Relaxed surfaces of CeTe2I2 (C2/m)

Miller indices refer to the conventional cell with roughly a = 7.8 Å, b = 14.5 Å, c = 8.1 Å, beta = 107.5°. A slab's termination, or an adsorbate's site, needn't be the most stable one. Unless it was free, the lattice is the bulk crystal's, which may come from another functional.

A (001) slab (4 Ce, 8 I and 8 Te atoms), relaxed in r2SCAN+rVV10:
20
Lattice="7.6508 0 0 -3.8254 7.3751 0 0 0 27.3936" pbc="T T F"
Te 7.571 0 7.79
I 2.413 3.037 8.191
I -1.413 4.338 8.191
Te 5.418 0 9.374
Ce -0.054 2.26 10.084
Ce 3.772 5.115 10.084
Te 2.126 0 10.863
I 5.124 3.041 11.956
I 1.298 4.334 11.956
Te 7.598 0 12.417
Te 4.758 0 14.977
I -0.418 3.041 15.438
I 3.408 4.334 15.438
Te 2.58 0 16.531
Ce 4.76 2.26 17.31
Ce 0.934 5.115 17.309
Te 6.938 0 18.02
I 2.293 3.037 19.203
I -1.532 4.338 19.203
Te 4.786 0 19.604

A (111) slab (6 Ce, 12 I and 12 Te atoms), relaxed in r2SCAN+rVV10:
30
Lattice="8.3081 0 0 3.4296 11.7989 0 0 0 30.5383" pbc="T T F"
I 3.726 3.996 7.973
Te 7.087 7.607 9.118
Te 7.943 5.101 9.435
I 3.036 8.191 9.809
Ce 4.786 5.645 10.173
Ce 9.019 7.194 11.722
I 8.494 10.366 11.776
I 2.622 4.656 12.156
Te 6.916 4.796 12.573
Te 5.99 7.297 12.805
Te 8.358 1.387 13.443
Te 4.456 10.699 13.548
I 4.456 1.758 14.226
I 10.213 7.808 14.539
Ce 9.72 10.962 14.589
Ce 2.016 0.841 15.954
I 1.524 3.995 16.005
I 7.28 10.045 16.317
Te 7.28 1.105 16.995
Te 3.378 10.417 17.101
Te 5.746 4.506 17.739
Te 4.822 7.008 17.971
I 9.115 7.147 18.389
I 3.244 1.438 18.767
Ce 2.719 4.609 18.822
Ce 6.951 6.158 20.372
I 8.7 3.612 20.734
Te 3.793 6.7 21.111
Te 4.65 4.195 21.425
I 8.01 7.809 22.571

A (101) slab (10 Ce, 20 I and 20 Te atoms), relaxed in r2SCAN+rVV10:
50
Lattice="12.7677 0 0 0 14.7501 0 0 0 28.6257" pbc="T T F"
Te 2.494 7.375 7.769
I 4.466 3.006 8.252
I 4.49 11.746 8.267
Te 5.065 7.373 8.535
I 0.212 4.311 9.477
I 0.217 10.444 9.47
Ce 3.206 5.089 9.898
Ce 3.209 9.662 9.896
Te 11.65 14.748 10.138
Te 1.53 14.748 10.358
I 9.726 3.214 11.758
Te 1.905 7.377 11.824
I 9.727 11.529 11.757
Te 4.594 7.375 11.876
Ce 0.043 2.392 11.999
Ce 0.043 12.354 11.998
I 3.124 3.19 12.329
I 3.123 11.555 12.331
Te 8.361 7.373 12.43
Te 11.029 7.373 12.577
Te 11.387 14.748 13.724
Te 1.279 14.748 13.865
I 6.537 4.199 14.078
I 6.538 10.548 14.078
Ce 9.593 5.021 14.313
Ce 9.593 9.724 14.313
I 12.649 4.199 14.548
I 12.648 10.548 14.547
Te 5.139 14.748 14.76
Te 7.799 14.748 14.902
Te 8.157 7.373 16.049
Te 10.826 7.373 16.195
I 3.295 3.19 16.297
I 3.295 11.555 16.295
Ce 6.375 2.392 16.627
Ce 6.375 12.354 16.628
Te 1.825 7.375 16.75
Te 4.513 7.377 16.802
I 9.46 3.214 16.868
I 9.459 11.529 16.869
Te 4.888 14.748 18.268
Te 7.536 14.748 18.488
Ce 3.213 5.089 18.728
Ce 3.209 9.662 18.729
I 6.206 4.311 19.148
I 6.201 10.444 19.156
Te 1.353 7.373 20.091
I 1.952 3.006 20.374
I 1.929 11.746 20.358
Te 3.924 7.375 20.857
